Relaxed structures: Ti6As2O

In Ti6As2O, a fraction x of the As atoms was replaced by P. Every composition used one cell of 9 atoms with 2 of these sites, and the atoms and the lattice relaxed.

Ti6As2O (C2/m), relaxed in PBEsol (our DFT code):
{"group": "C2/m", "cell": {"a": 9.868, "b": 3.314, "c": 7.832, "beta": 91.33}, "sites": [["As", "4i", 0.2463, 0, 0.2509], ["O", "2a", 0, 0, 0], ["Ti", "4i", 0.0497, 0, 0.7414], ["Ti", "4i", 0.1311, 0.5, 0.0413], ["Ti", "4i", 0.1355, 0.5, 0.4481]]}

Ti6As2O (C2/m), relaxed in WC (SIESTA):
{"group": "C2/m", "cell": {"a": 9.916, "b": 3.334, "c": 7.846, "beta": 91.2}, "sites": [["As", "4i", 0.246, 0, 0.2505], ["O", "2a", 0, 0, 0], ["Ti", "4i", 0.049, 0, 0.7395], ["Ti", "4i", 0.1303, 0.5, 0.0411], ["Ti", "4i", 0.1348, 0.5, 0.4485]]}

Ti6AsPO (Cm), relaxed in PBEsol (our DFT code):
{"group": "Cm", "cell": {"a": 9.796, "b": 3.282, "c": 7.746, "beta": 91.34}, "sites": [["As", "2a", 0.2473, 0, 0.2508], ["O", "2a", 0.4986, 0.5, 0.9992], ["P", "2a", 0.2519, 0.5, 0.748], ["Ti", "2a", 0.0566, 0, 0.743], ["Ti", "2a", 0.1319, 0.5, 0.0377], ["Ti", "2a", 0.1369, 0.5, 0.4522], ["Ti", "2a", 0.3616, 0, 0.5597], ["Ti", "2a", 0.3636, 0, 0.9492], ["Ti", "2a", 0.4516, 0.5, 0.2602]]}

Ti6AsPO (Cm), relaxed in WC (SIESTA):
{"group": "Cm", "cell": {"a": 9.841, "b": 3.297, "c": 7.762, "beta": 91.23}, "sites": [["As", "2a", 0.2474, 0, 0.2503], ["O", "2a", 0.4985, 0.5, 0.9994], ["P", "2a", 0.2517, 0.5, 0.748], ["Ti", "2a", 0.0564, 0, 0.7419], ["Ti", "2a", 0.1315, 0.5, 0.0373], ["Ti", "2a", 0.1365, 0.5, 0.4525], ["Ti", "2a", 0.362, 0, 0.5599], ["Ti", "2a", 0.3636, 0, 0.9485], ["Ti", "2a", 0.4524, 0.5, 0.2622]]}

Ti6P2O (C2/m), relaxed in r2SCAN (our DFT code):
{"group": "C2/m", "cell": {"a": 9.835, "b": 3.28, "c": 7.689, "beta": 91.21}, "sites": [["O", "2a", 0, 0, 0], ["P", "4i", 0.2492, 0, 0.2512], ["Ti", "4i", 0.0555, 0, 0.7407], ["Ti", "4i", 0.1374, 0.5, 0.0471], ["Ti", "4i", 0.1397, 0.5, 0.444]]}

Ti6P2O (C2/m), relaxed in PBEsol (our DFT code):
{"group": "C2/m", "cell": {"a": 9.722, "b": 3.253, "c": 7.654, "beta": 91.42}, "sites": [["O", "2a", 0, 0, 0], ["P", "4i", 0.2486, 0, 0.2519], ["Ti", "4i", 0.0553, 0, 0.7413], ["Ti", "4i", 0.1365, 0.5, 0.0466], ["Ti", "4i", 0.1393, 0.5, 0.4444]]}

Ti6P2O (C2/m), relaxed in WC (SIESTA):
{"group": "C2/m", "cell": {"a": 9.767, "b": 3.263, "c": 7.67, "beta": 91.32}, "sites": [["O", "2a", 0, 0, 0], ["P", "4i", 0.2489, 0, 0.2518], ["Ti", "4i", 0.0551, 0, 0.7403], ["Ti", "4i", 0.1368, 0.5, 0.0469], ["Ti", "4i", 0.1391, 0.5, 0.4443]]}
